Relaxed structures from a DFT study of these cases:
- the reaction ZnCl2* + NMe3(g) → ZnCl2(NMe3)* at a top Zn atom (originally bonded to 3 O) on bare wurtzite ZnO(10-10)
- the reaction ZnCl2(NMe3)* + 2 H* (on O) → Zn vacancy holding 2 H + ZnCl2(NMe3)(g) at a top Zn atom (originally bonded to 3 O) on bare wurtzite ZnO(10-10)
- the reaction Zn* + 2 HCl(g) + NMe3(g) → Zn vacancy holding 2 H + ZnCl2(NMe3)(g) at a top Zn atom (originally bonded to 3 O) on bare wurtzite ZnO(10-10)
- the etch reaction ZnO(s) + 2 HCl(g) + NMe3(g) → ZnCl2(NMe3)(g) + H2O(g) of bulk ZnO (P63mc)
- a top Zn atom (originally bonded to 3 O) carrying 2 Cl (the surface has 2 H on its O atoms) on bare wurtzite ZnO(10-10)
- a top Zn atom (originally bonded to 3 O) carrying 2 Cl and 1 NMe3 (the surface has 2 H on its O atoms) on bare wurtzite ZnO(10-10)

They can include metastable forms and reference structures, such as a clean host or a free molecule. Learned potentials proposed many of the starting structures, and made any amorphous part.

A slab (C3Cl2H11NO64Zn64), relaxed in r2SCAN+rVV10 with the first 64 atoms held:
145
Lattice="12.232 0 0 -5.4269 10.9622 0 0 0 30" pbc="T T F"
O 2.527 0.332 6
O 8.643 0.332 6
O 4.228 3.072 6
O 10.344 3.072 6
O -0.187 5.813 6
O 5.929 5.813 6
O 1.514 8.554 6
O 7.63 8.554 6
Zn 0.992 1.289 6.344
Zn 7.108 1.289 6.344
Zn 2.693 4.03 6.344
Zn 8.809 4.03 6.344
Zn -1.722 6.77 6.344
Zn 4.394 6.77 6.344
Zn -0.02 9.511 6.344
Zn 6.096 9.511 6.344
Zn 3.892 1.382 6.815
Zn 10.008 1.382 6.815
Zn -0.522 4.123 6.815
Zn 5.593 4.123 6.815
Zn 1.179 6.863 6.815
Zn 7.295 6.863 6.815
Zn -3.236 9.604 6.815
Zn 2.88 9.604 6.815
O 5.562 0.35 6.964
O 11.678 0.35 6.964
O 1.147 3.091 6.964
O 7.263 3.091 6.964
O 2.848 5.832 6.964
O 8.964 5.832 6.964
O -1.566 8.572 6.964
O 4.55 8.572 6.964
O 3.349 1.715 8.765
O 9.465 1.715 8.765
O -1.066 4.455 8.765
O 5.05 4.455 8.765
O 0.635 7.196 8.765
O 6.751 7.196 8.765
O -3.779 9.936 8.765
O 2.336 9.936 8.765
Zn 6.102 0.01 8.878
Zn 12.218 0.01 8.878
Zn 1.687 2.75 8.878
Zn 7.803 2.75 8.878
Zn 3.389 5.491 8.878
Zn 9.505 5.491 8.878
Zn -1.026 8.231 8.878
Zn 5.09 8.231 8.878
Zn 3.021 0.02 9.675
Zn 9.136 0.02 9.675
Zn 4.722 2.76 9.675
Zn 10.838 2.76 9.675
Zn 0.307 5.501 9.675
Zn 6.423 5.501 9.675
Zn 2.008 8.242 9.675
Zn 8.124 8.242 9.675
O 0.285 1.722 9.758
O 6.401 1.722 9.758
O 1.986 4.463 9.758
O 8.102 4.463 9.758
O -2.428 7.203 9.758
O 3.688 7.203 9.758
O -0.727 9.944 9.758
O 5.389 9.944 9.758
O 7.589 8.573 11.521
O 2.497 0.352 11.562
O 8.584 0.367 11.554
Zn 0.816 1.382 11.642
Zn 6.896 1.397 11.638
O 4.21 3.066 11.613
O 10.31 3.091 11.56
Zn 2.535 4.121 11.638
Zn 8.63 4.125 11.619
O -0.204 5.821 11.564
O 5.9 5.831 11.556
Zn -1.879 6.86 11.613
Zn 4.236 6.891 11.648
O 1.481 8.572 11.555
Zn -0.188 9.622 11.644
Zn 5.922 9.61 11.645
Zn 10.003 1.369 12.423
Zn -0.511 4.109 12.435
Zn 1.201 6.859 12.439
Zn -3.206 9.564 12.366
Zn 2.875 9.611 12.44
Zn 3.86 1.353 12.535
O 7.24 3.111 12.54
Zn 5.572 4.172 12.51
O 8.958 5.823 12.513
Zn 7.279 6.895 12.492
O -1.554 8.541 12.536
O 5.546 0.351 12.568
O 11.664 0.353 12.556
O 1.153 3.08 12.559
O 2.864 5.818 12.554
O 4.535 8.589 12.558
O -3.831 9.853 14.232
O 9.429 1.745 14.339
O -1.117 4.487 14.343
O 0.635 7.218 14.343
O 6.858 7.27 14.315
O 2.282 9.957 14.341
Zn 7.711 2.677 14.395
Zn -2.747 5.655 14.372
Zn 6.015 0.011 14.527
O 3.314 1.591 14.477
Zn 1.701 2.73 14.506
O 5.128 4.475 14.467
Zn 3.41 5.492 14.503
Zn 5.201 8.239 14.512
Zn -1.074 8.261 14.472
H -4.094 8.962 14.542
Zn 6.751 10.961 14.515
Zn -1.221 2.662 14.896
Zn 0.469 5.405 14.921
Zn 2.221 8.136 14.925
Zn 3.828 10.886 14.943
Zn 4.82 2.655 15.012
O 0.296 1.704 15.291
O 6.394 1.716 15.349
O 2.007 4.448 15.286
O 8.111 4.45 15.261
Zn 6.452 5.689 15.263
O 3.763 7.196 15.285
O -0.748 9.915 15.332
O 5.361 9.963 15.323
O -2.306 7.141 15.42
Zn -2.408 10.791 15.372
H 8.295 4.366 16.205
Zn -3.294 7.712 16.903
H -0.346 7.587 17.25
Cl -3.524 9.987 17.296
H -1.442 5.464 17.44
Cl 7.039 6.448 17.442
C -0.725 7.89 18.227
H -0.895 8.966 18.205
C -1.784 5.74 18.44
N -1.999 7.193 18.482
H 9.509 5.229 18.654
H 0.009 7.641 19.002
H -1.031 5.434 19.176
C -2.54 7.589 19.791
H -2.697 8.666 19.799
H -3.495 7.088 19.952
H -1.846 7.315 20.595

A slab (C3Cl2H11NO64Zn64), relaxed in r2SCAN+rVV10 with the first 64 atoms held:
145
Lattice="12.232 0 0 -5.4269 10.9622 0 0 0 30" pbc="T T F"
O 2.527 0.332 6
O 8.643 0.332 6
O 4.228 3.072 6
O 10.344 3.072 6
O -0.187 5.813 6
O 5.929 5.813 6
O 1.514 8.554 6
O 7.63 8.554 6
Zn 0.992 1.289 6.344
Zn 7.108 1.289 6.344
Zn 2.693 4.03 6.344
Zn 8.809 4.03 6.344
Zn -1.722 6.77 6.344
Zn 4.394 6.77 6.344
Zn -0.02 9.511 6.344
Zn 6.096 9.511 6.344
Zn 3.892 1.382 6.815
Zn 10.008 1.382 6.815
Zn -0.522 4.123 6.815
Zn 5.593 4.123 6.815
Zn 1.179 6.863 6.815
Zn 7.295 6.863 6.815
Zn -3.236 9.604 6.815
Zn 2.88 9.604 6.815
O 5.562 0.35 6.964
O 11.678 0.35 6.964
O 1.147 3.091 6.964
O 7.263 3.091 6.964
O 2.848 5.832 6.964
O 8.964 5.832 6.964
O -1.566 8.572 6.964
O 4.55 8.572 6.964
O 3.349 1.715 8.765
O 9.465 1.715 8.765
O -1.066 4.455 8.765
O 5.05 4.455 8.765
O 0.635 7.196 8.765
O 6.751 7.196 8.765
O -3.779 9.936 8.765
O 2.336 9.936 8.765
Zn 6.102 0.01 8.878
Zn 12.218 0.01 8.878
Zn 1.687 2.75 8.878
Zn 7.803 2.75 8.878
Zn 3.389 5.491 8.878
Zn 9.505 5.491 8.878
Zn -1.026 8.231 8.878
Zn 5.09 8.231 8.878
Zn 3.021 0.02 9.675
Zn 9.136 0.02 9.675
Zn 4.722 2.76 9.675
Zn 10.838 2.76 9.675
Zn 0.307 5.501 9.675
Zn 6.423 5.501 9.675
Zn 2.008 8.242 9.675
Zn 8.124 8.242 9.675
O 0.285 1.722 9.758
O 6.401 1.722 9.758
O 1.986 4.463 9.758
O 8.102 4.463 9.758
O -2.428 7.203 9.758
O 3.688 7.203 9.758
O -0.727 9.944 9.758
O 5.389 9.944 9.758
O 7.594 8.582 11.522
O 2.492 0.34 11.558
O 8.586 0.368 11.557
Zn 0.826 1.377 11.64
Zn 6.891 1.414 11.649
O 4.215 3.078 11.615
O 10.319 3.097 11.555
Zn 8.633 4.122 11.633
O -0.197 5.812 11.557
O 5.88 5.833 11.564
Zn -1.867 6.861 11.618
Zn 4.209 6.875 11.636
O 1.475 8.561 11.557
Zn -0.208 9.62 11.638
Zn 5.943 9.617 11.625
Zn 2.532 4.116 11.652
Zn 7.348 6.845 12.343
Zn 9.991 1.396 12.419
Zn -0.503 4.108 12.443
Zn 1.182 6.853 12.449
Zn 2.843 9.622 12.418
O 5.544 0.345 12.55
Zn 3.847 1.353 12.533
O 7.249 3.106 12.542
Zn 5.589 4.158 12.534
O 8.985 5.821 12.513
O -1.561 8.546 12.513
O 4.528 8.605 12.546
Zn -3.238 9.577 12.501
O 11.637 0.351 12.563
O 1.156 3.066 12.584
O 2.859 5.823 12.581
O 6.795 7.29 14.215
O 9.454 1.766 14.342
O -1.101 4.501 14.332
O 0.575 7.202 14.341
O -3.82 9.838 14.3
Zn 0.143 0.045 14.41
Zn 5.044 8.171 14.396
O 2.307 9.928 14.351
Zn 5.997 0.015 14.5
O 3.354 1.631 14.472
Zn 1.711 2.71 14.55
Zn 7.754 2.839 14.485
O 5.145 4.532 14.485
Zn 3.412 5.479 14.536
Zn 9.434 5.568 14.456
H 7.488 7.92 14.511
Zn -1.153 8.262 14.453
Zn 9.144 0.033 14.929
Zn -1.227 2.711 14.943
Zn 0.472 5.392 14.935
Zn 2.111 8.12 14.95
Zn 4.881 2.673 14.993
O 0.26 1.704 15.33
O 6.447 1.701 15.282
O 2.008 4.444 15.317
O 8.133 4.486 15.314
O 3.695 7.228 15.313
O -0.719 9.893 15.325
O 5.343 9.973 15.323
Zn -2.414 10.747 15.288
Zn 6.6 5.566 15.377
O -2.432 7.19 15.354
H 5.597 9.816 16.242
Zn -3.324 7.877 16.841
H -1.782 5.384 17.277
Cl 6.755 6.957 17.263
H -0.469 7.375 17.327
Cl -3.435 10.107 17.39
H 9.026 5.219 18.309
C -2.191 5.614 18.262
C -0.866 7.629 18.311
N -2.225 7.076 18.432
H -0.908 8.715 18.391
H -1.573 5.148 19.039
H -0.21 7.222 19.091
C -2.801 7.424 19.738
H 8.419 7.023 19.801
H -2.84 8.508 19.835
H -2.195 7.006 20.551

A slab (C3Cl2H11NO64Zn64), relaxed in r2SCAN+rVV10 with the first 64 atoms held:
145
Lattice="12.232 0 0 -5.4269 10.9622 0 0 0 30" pbc="T T F"
O 2.527 0.332 6
O 8.643 0.332 6
O 4.228 3.072 6
O 10.344 3.072 6
O -0.187 5.813 6
O 5.929 5.813 6
O 1.514 8.554 6
O 7.63 8.554 6
Zn 0.992 1.289 6.344
Zn 7.108 1.289 6.344
Zn 2.693 4.03 6.344
Zn 8.809 4.03 6.344
Zn -1.722 6.77 6.344
Zn 4.394 6.77 6.344
Zn -0.02 9.511 6.344
Zn 6.096 9.511 6.344
Zn 3.892 1.382 6.815
Zn 10.008 1.382 6.815
Zn -0.522 4.123 6.815
Zn 5.593 4.123 6.815
Zn 1.179 6.863 6.815
Zn 7.295 6.863 6.815
Zn -3.236 9.604 6.815
Zn 2.88 9.604 6.815
O 5.562 0.35 6.964
O 11.678 0.35 6.964
O 1.147 3.091 6.964
O 7.263 3.091 6.964
O 2.848 5.832 6.964
O 8.964 5.832 6.964
O -1.566 8.572 6.964
O 4.55 8.572 6.964
O 3.349 1.715 8.765
O 9.465 1.715 8.765
O -1.066 4.455 8.765
O 5.05 4.455 8.765
O 0.635 7.196 8.765
O 6.751 7.196 8.765
O -3.779 9.936 8.765
O 2.336 9.936 8.765
Zn 6.102 0.01 8.878
Zn 12.218 0.01 8.878
Zn 1.687 2.75 8.878
Zn 7.803 2.75 8.878
Zn 3.389 5.491 8.878
Zn 9.505 5.491 8.878
Zn -1.026 8.231 8.878
Zn 5.09 8.231 8.878
Zn 3.021 0.02 9.675
Zn 9.136 0.02 9.675
Zn 4.722 2.76 9.675
Zn 10.838 2.76 9.675
Zn 0.307 5.501 9.675
Zn 6.423 5.501 9.675
Zn 2.008 8.242 9.675
Zn 8.124 8.242 9.675
O 0.285 1.722 9.758
O 6.401 1.722 9.758
O 1.986 4.463 9.758
O 8.102 4.463 9.758
O -2.428 7.203 9.758
O 3.688 7.203 9.758
O -0.727 9.944 9.758
O 5.389 9.944 9.758
O 10.303 3.115 11.528
O -0.201 5.831 11.533
O 7.587 8.587 11.539
O 2.496 0.282 11.576
O 8.636 0.377 11.598
Zn 0.849 1.366 11.62
Zn 6.931 1.402 11.638
O 4.204 3.048 11.576
Zn 2.549 4.134 11.64
Zn 8.636 4.152 11.628
O 5.911 5.859 11.586
Zn -1.879 6.831 11.616
Zn 4.218 6.874 11.628
O 1.466 8.526 11.587
Zn -0.205 9.599 11.627
Zn 5.929 9.627 11.616
Zn -0.449 4.08 12.401
Zn 5.586 4.123 12.429
Zn 2.839 9.611 12.412
O 5.562 0.335 12.525
O 11.645 0.356 12.523
Zn 3.851 1.334 12.507
Zn 10.029 1.469 12.5
O 1.202 3.048 12.519
O 7.265 3.102 12.542
O 8.92 5.874 12.534
Zn 1.148 6.802 12.531
Zn 7.286 6.944 12.512
O 4.532 8.602 12.548
Zn -3.247 9.545 12.533
O 2.861 5.841 12.56
O -1.562 8.517 12.554
O -1.077 4.521 14.146
O 5.022 4.447 14.344
Zn 9.468 5.343 14.348
Zn 0.117 0.131 14.356
O 3.314 1.635 14.411
O 9.544 1.848 14.436
O 6.775 7.296 14.429
Zn 5.042 8.171 14.386
Zn -0.931 8.318 14.397
O -3.86 9.803 14.364
O 2.321 9.902 14.369
Zn 6.028 0.024 14.471
Zn 1.673 2.775 14.51
Zn 7.788 2.786 14.482
Zn 3.339 5.497 14.51
O 0.6 7.101 14.459
Zn 9.123 0.099 14.867
Zn 4.852 2.624 14.948
Zn 6.54 5.455 14.9
Zn 2.129 8.084 14.993
O 0.248 1.748 15.242
O 6.44 1.704 15.28
O 2.004 4.462 15.31
O 8.075 4.488 15.286
O -0.752 9.957 15.269
O 5.336 10.021 15.269
Zn -2.419 10.862 15.341
Zn -1.226 2.925 15.351
Zn 0.295 5.293 15.366
O 3.73 7.216 15.366
Zn 7.883 8.423 15.698
Cl -2.365 7.145 15.881
H 5.557 10.034 16.208
O -0.772 4.286 16.741
H 5.466 6.397 16.771
H 7.073 5.6 17.131
Cl -3.622 10.499 17.246
H -0.187 3.901 17.402
H 5.049 8.538 17.435
C 6.321 6.327 17.454
N 6.95 7.653 17.598
C 5.914 8.578 18.1
H 6.326 9.585 18.171
H 8.733 6.778 18.303
H 5.928 5.988 18.421
C 8.011 7.525 18.624
H -3.72 8.479 18.756
H 5.582 8.264 19.097
H 7.56 7.206 19.571

A slab (C3Cl2H11NO64Zn64), relaxed in r2SCAN+rVV10 with the first 64 atoms held:
145
Lattice="12.232 0 0 -5.4269 10.9622 0 0 0 30" pbc="T T F"
O 2.527 0.332 6
O 8.643 0.332 6
O 4.228 3.072 6
O 10.344 3.072 6
O -0.187 5.813 6
O 5.929 5.813 6
O 1.514 8.554 6
O 7.63 8.554 6
Zn 0.992 1.289 6.344
Zn 7.108 1.289 6.344
Zn 2.693 4.03 6.344
Zn 8.809 4.03 6.344
Zn -1.722 6.77 6.344
Zn 4.394 6.77 6.344
Zn -0.02 9.511 6.344
Zn 6.096 9.511 6.344
Zn 3.892 1.382 6.815
Zn 10.008 1.382 6.815
Zn -0.522 4.123 6.815
Zn 5.593 4.123 6.815
Zn 1.179 6.863 6.815
Zn 7.295 6.863 6.815
Zn -3.236 9.604 6.815
Zn 2.88 9.604 6.815
O 5.562 0.35 6.964
O 11.678 0.35 6.964
O 1.147 3.091 6.964
O 7.263 3.091 6.964
O 2.848 5.832 6.964
O 8.964 5.832 6.964
O -1.566 8.572 6.964
O 4.55 8.572 6.964
O 3.349 1.715 8.765
O 9.465 1.715 8.765
O -1.066 4.455 8.765
O 5.05 4.455 8.765
O 0.635 7.196 8.765
O 6.751 7.196 8.765
O -3.779 9.936 8.765
O 2.336 9.936 8.765
Zn 6.102 0.01 8.878
Zn 12.218 0.01 8.878
Zn 1.687 2.75 8.878
Zn 7.803 2.75 8.878
Zn 3.389 5.491 8.878
Zn 9.505 5.491 8.878
Zn -1.026 8.231 8.878
Zn 5.09 8.231 8.878
Zn 3.021 0.02 9.675
Zn 9.136 0.02 9.675
Zn 4.722 2.76 9.675
Zn 10.838 2.76 9.675
Zn 0.307 5.501 9.675
Zn 6.423 5.501 9.675
Zn 2.008 8.242 9.675
Zn 8.124 8.242 9.675
O 0.285 1.722 9.758
O 6.401 1.722 9.758
O 1.986 4.463 9.758
O 8.102 4.463 9.758
O -2.428 7.203 9.758
O 3.688 7.203 9.758
O -0.727 9.944 9.758
O 5.389 9.944 9.758
O 8.604 0.345 11.55
O 4.156 3.074 11.549
O 2.528 0.335 11.578
Zn 6.91 1.347 11.605
Zn 0.862 1.378 11.631
O 10.322 3.079 11.564
Zn 8.668 4.151 11.59
O -0.227 5.823 11.568
O 5.905 5.86 11.553
Zn -1.912 6.874 11.645
Zn 4.218 6.876 11.643
O 1.492 8.595 11.572
O 7.621 8.551 11.554
Zn 5.953 9.576 11.617
Zn 2.494 4.137 11.657
Zn -0.202 9.634 11.652
Zn 10.052 1.326 12.395
O 7.214 3.118 12.383
Zn 5.528 4.15 12.412
Zn 1.162 6.884 12.444
O 11.704 0.312 12.537
Zn 3.889 1.395 12.518
Zn -0.524 4.115 12.457
Zn 7.297 6.893 12.539
Zn -3.251 9.574 12.528
Zn 2.894 9.62 12.486
O 5.569 0.358 12.603
O 1.133 3.07 12.59
O 2.827 5.843 12.562
O 8.959 5.799 12.571
O -1.552 8.555 12.552
O 4.56 8.584 12.567
Zn 7.839 2.721 14.136
O 9.498 1.699 14.268
O 5.029 4.416 14.303
Zn 0.121 0.001 14.404
O 3.419 1.723 14.447
O -1.127 4.478 14.387
O 6.782 7.13 14.396
O 0.58 7.216 14.368
Zn 5.142 8.105 14.425
O -3.729 9.921 14.369
O 2.367 9.976 14.383
Zn 6.11 0.061 14.544
Zn 1.713 2.712 14.543
Zn 3.392 5.491 14.519
Zn 9.396 5.468 14.482
Zn -1.095 8.283 14.493
Zn -1.211 2.642 14.934
Zn 0.471 5.396 14.931
Zn 6.536 5.383 14.97
Zn 2.141 8.164 14.957
Zn -2.242 10.839 15.006
H -3.328 7.708 15.181
Zn 9.116 0.083 15.292
O 0.295 1.671 15.333
O 6.558 1.816 15.29
Zn 4.824 2.738 15.29
O 1.993 4.443 15.31
O -2.509 7.192 15.282
O 3.691 7.22 15.306
O 5.371 9.954 15.307
O 8.057 4.277 15.355
O -0.65 9.937 15.356
H 5.649 9.808 16.219
Zn 7.448 2.883 16.813
H -2.107 4.414 17.1
H 8.285 5.852 17.335
Cl 8.697 0.834 17.404
Cl 5.224 3.486 17.479
H 10.277 2.941 18.097
C 9.919 3.969 18.076
N 8.464 3.996 18.315
C 8.011 5.402 18.289
H 6.93 5.437 18.42
H -1.79 4.551 18.844
H 8.494 5.964 19.096
C 8.168 3.419 19.639
H 8.52 2.39 19.672
H 7.091 3.437 19.804
H 8.665 3.998 20.426

A slab (C3Cl2H11NO64Zn64), relaxed in r2SCAN+rVV10 with the first 64 atoms held:
145
Lattice="12.232 0 0 -5.4269 10.9622 0 0 0 30" pbc="T T F"
O 2.527 0.332 6
O 8.643 0.332 6
O 4.228 3.072 6
O 10.344 3.072 6
O -0.187 5.813 6
O 5.929 5.813 6
O 1.514 8.554 6
O 7.63 8.554 6
Zn 0.992 1.289 6.344
Zn 7.108 1.289 6.344
Zn 2.693 4.03 6.344
Zn 8.809 4.03 6.344
Zn -1.722 6.77 6.344
Zn 4.394 6.77 6.344
Zn -0.02 9.511 6.344
Zn 6.096 9.511 6.344
Zn 3.892 1.382 6.815
Zn 10.008 1.382 6.815
Zn -0.522 4.123 6.815
Zn 5.593 4.123 6.815
Zn 1.179 6.863 6.815
Zn 7.295 6.863 6.815
Zn -3.236 9.604 6.815
Zn 2.88 9.604 6.815
O 5.562 0.35 6.964
O 11.678 0.35 6.964
O 1.147 3.091 6.964
O 7.263 3.091 6.964
O 2.848 5.832 6.964
O 8.964 5.832 6.964
O -1.566 8.572 6.964
O 4.55 8.572 6.964
O 3.349 1.715 8.765
O 9.465 1.715 8.765
O -1.066 4.455 8.765
O 5.05 4.455 8.765
O 0.635 7.196 8.765
O 6.751 7.196 8.765
O -3.779 9.936 8.765
O 2.336 9.936 8.765
Zn 6.102 0.01 8.878
Zn 12.218 0.01 8.878
Zn 1.687 2.75 8.878
Zn 7.803 2.75 8.878
Zn 3.389 5.491 8.878
Zn 9.505 5.491 8.878
Zn -1.026 8.231 8.878
Zn 5.09 8.231 8.878
Zn 3.021 0.02 9.675
Zn 9.136 0.02 9.675
Zn 4.722 2.76 9.675
Zn 10.838 2.76 9.675
Zn 0.307 5.501 9.675
Zn 6.423 5.501 9.675
Zn 2.008 8.242 9.675
Zn 8.124 8.242 9.675
O 0.285 1.722 9.758
O 6.401 1.722 9.758
O 1.986 4.463 9.758
O 8.102 4.463 9.758
O -2.428 7.203 9.758
O 3.688 7.203 9.758
O -0.727 9.944 9.758
O 5.389 9.944 9.758
O 8.599 0.349 11.55
O 7.609 8.555 11.545
O 2.5 0.337 11.566
Zn 0.833 1.383 11.635
Zn 6.936 1.402 11.618
O 4.189 3.108 11.559
O 10.305 3.085 11.56
Zn 8.621 4.13 11.635
O -0.213 5.829 11.566
O 5.918 5.831 11.565
Zn -1.905 6.865 11.636
Zn 4.243 6.86 11.636
O 1.497 8.581 11.574
Zn -0.203 9.594 11.61
Zn 5.951 9.592 11.619
Zn 2.509 4.145 11.655
Zn 10.007 1.361 12.434
Zn -0.534 4.116 12.447
Zn 1.179 6.867 12.445
O 11.667 0.331 12.541
O 5.532 0.355 12.482
Zn 3.862 1.415 12.466
Zn 5.576 4.136 12.48
O 8.972 5.808 12.548
Zn 7.313 6.888 12.534
O -1.558 8.561 12.539
Zn -3.265 9.571 12.513
Zn 2.914 9.611 12.45
O 1.136 3.082 12.571
O 7.244 3.079 12.555
O 2.851 5.844 12.579
O 4.564 8.575 12.557
O 9.463 1.7 14.314
Zn 0.645 10.898 14.304
Zn 0.106 0.032 14.397
O 3.398 1.741 14.391
Zn 7.797 2.756 14.446
O 5.085 4.433 14.39
O -1.092 4.495 14.367
O 0.59 7.22 14.372
O 6.784 7.166 14.372
Zn 5.15 8.11 14.413
O -3.749 9.939 14.351
O 2.373 9.945 14.363
Zn 1.689 2.729 14.525
Zn 3.433 5.495 14.528
Zn 9.429 5.501 14.484
Zn -1.093 8.276 14.461
Zn 0.498 5.388 14.933
Zn 2.174 8.128 14.934
Zn -2.258 10.87 14.931
Zn -1.259 2.68 14.961
Zn 6.634 5.427 15.015
H -3.322 7.738 15.172
Zn 9.126 0.059 15.265
O 6.419 1.605 15.261
O 0.268 1.703 15.319
Zn 4.79 2.752 15.276
O 2.031 4.446 15.31
O -2.494 7.239 15.274
O 3.723 7.222 15.336
O -0.668 9.954 15.332
O 5.376 9.954 15.31
O 8.138 4.384 15.358
H 5.661 9.795 16.217
Zn 6.411 1.103 17.106
H 0.486 9.006 17.08
Cl 8.723 0.77 17.444
H -1.485 10.149 17.464
Cl 4.963 2.875 17.631
H 1.965 9.336 18.044
C 0.877 9.283 18.061
C -1.154 10.513 18.435
N 0.323 10.61 18.41
H 3.848 0.531 18.639
H 0.559 8.543 18.804
H -1.461 9.806 19.214
C 6.224 0.047 19.752
H 7.311 0.104 19.752
H 5.807 1.023 20.002
H 0.47 10.275 20.496

A slab (C3Cl2H11NO64Zn64), relaxed in r2SCAN+rVV10 with the first 64 atoms held:
145
Lattice="12.232 0 0 -5.4269 10.9622 0 0 0 30" pbc="T T F"
O 2.527 0.332 6
O 8.643 0.332 6
O 4.228 3.072 6
O 10.344 3.072 6
O -0.187 5.813 6
O 5.929 5.813 6
O 1.514 8.554 6
O 7.63 8.554 6
Zn 0.992 1.289 6.344
Zn 7.108 1.289 6.344
Zn 2.693 4.03 6.344
Zn 8.809 4.03 6.344
Zn -1.722 6.77 6.344
Zn 4.394 6.77 6.344
Zn -0.02 9.511 6.344
Zn 6.096 9.511 6.344
Zn 3.892 1.382 6.815
Zn 10.008 1.382 6.815
Zn -0.522 4.123 6.815
Zn 5.593 4.123 6.815
Zn 1.179 6.863 6.815
Zn 7.295 6.863 6.815
Zn -3.236 9.604 6.815
Zn 2.88 9.604 6.815
O 5.562 0.35 6.964
O 11.678 0.35 6.964
O 1.147 3.091 6.964
O 7.263 3.091 6.964
O 2.848 5.832 6.964
O 8.964 5.832 6.964
O -1.566 8.572 6.964
O 4.55 8.572 6.964
O 3.349 1.715 8.765
O 9.465 1.715 8.765
O -1.066 4.455 8.765
O 5.05 4.455 8.765
O 0.635 7.196 8.765
O 6.751 7.196 8.765
O -3.779 9.936 8.765
O 2.336 9.936 8.765
Zn 6.102 0.01 8.878
Zn 12.218 0.01 8.878
Zn 1.687 2.75 8.878
Zn 7.803 2.75 8.878
Zn 3.389 5.491 8.878
Zn 9.505 5.491 8.878
Zn -1.026 8.231 8.878
Zn 5.09 8.231 8.878
Zn 3.021 0.02 9.675
Zn 9.136 0.02 9.675
Zn 4.722 2.76 9.675
Zn 10.838 2.76 9.675
Zn 0.307 5.501 9.675
Zn 6.423 5.501 9.675
Zn 2.008 8.242 9.675
Zn 8.124 8.242 9.675
O 0.285 1.722 9.758
O 6.401 1.722 9.758
O 1.986 4.463 9.758
O 8.102 4.463 9.758
O -2.428 7.203 9.758
O 3.688 7.203 9.758
O -0.727 9.944 9.758
O 5.389 9.944 9.758
O 8.599 0.349 11.55
O 7.61 8.556 11.546
O 2.5 0.337 11.566
Zn 0.833 1.383 11.635
Zn 6.936 1.403 11.618
O 4.189 3.108 11.559
O 10.305 3.085 11.56
Zn 8.621 4.13 11.635
O -0.213 5.829 11.566
O 5.918 5.831 11.565
Zn -1.906 6.866 11.637
Zn 4.243 6.859 11.636
O 1.497 8.581 11.574
Zn -0.203 9.594 11.61
Zn 5.952 9.592 11.62
Zn 2.508 4.146 11.655
Zn 10.007 1.361 12.434
Zn -0.534 4.116 12.446
Zn 1.179 6.867 12.444
Zn 2.915 9.611 12.449
O 11.667 0.331 12.542
O 5.532 0.356 12.481
Zn 3.862 1.415 12.465
Zn 5.576 4.136 12.48
O 8.972 5.809 12.548
Zn 7.312 6.889 12.534
O -1.557 8.562 12.539
Zn -3.264 9.571 12.514
O 1.136 3.082 12.572
O 7.244 3.079 12.556
O 2.851 5.845 12.58
O 4.564 8.575 12.557
O 9.463 1.702 14.314
Zn 0.646 10.899 14.302
Zn 0.107 0.032 14.398
O 3.398 1.74 14.391
Zn 7.796 2.757 14.447
O 5.085 4.434 14.39
O -1.091 4.495 14.366
O 0.59 7.221 14.371
O 6.782 7.167 14.372
Zn 5.147 8.111 14.415
O -3.747 9.94 14.352
O 2.373 9.946 14.362
Zn 1.689 2.729 14.525
Zn 3.434 5.497 14.53
Zn 9.43 5.5 14.483
Zn -1.092 8.278 14.461
Zn 0.5 5.388 14.931
Zn 2.173 8.13 14.934
Zn -2.255 10.869 14.934
Zn -1.258 2.68 14.96
Zn 6.634 5.427 15.015
H -3.322 7.74 15.169
Zn 9.126 0.06 15.264
O 6.418 1.606 15.261
O 0.269 1.703 15.32
Zn 4.789 2.753 15.275
O 2.032 4.446 15.309
O -2.494 7.24 15.27
O 3.72 7.223 15.341
O -0.663 9.953 15.335
O 5.376 9.955 15.31
O 8.138 4.385 15.358
H 5.659 9.796 16.218
Zn 6.407 1.102 17.106
H 0.496 9.005 17.091
Cl 8.721 0.77 17.442
H -1.48 10.135 17.468
Cl 4.959 2.874 17.63
H 1.977 9.349 18.047
C 0.89 9.288 18.069
C -1.15 10.505 18.438
N 0.325 10.612 18.414
H 3.845 0.522 18.637
H 0.585 8.547 18.816
H -1.454 9.801 19.22
C 6.224 0.057 19.754
H 7.311 0.114 19.756
H 5.806 1.034 19.998
H 0.469 10.29 20.502
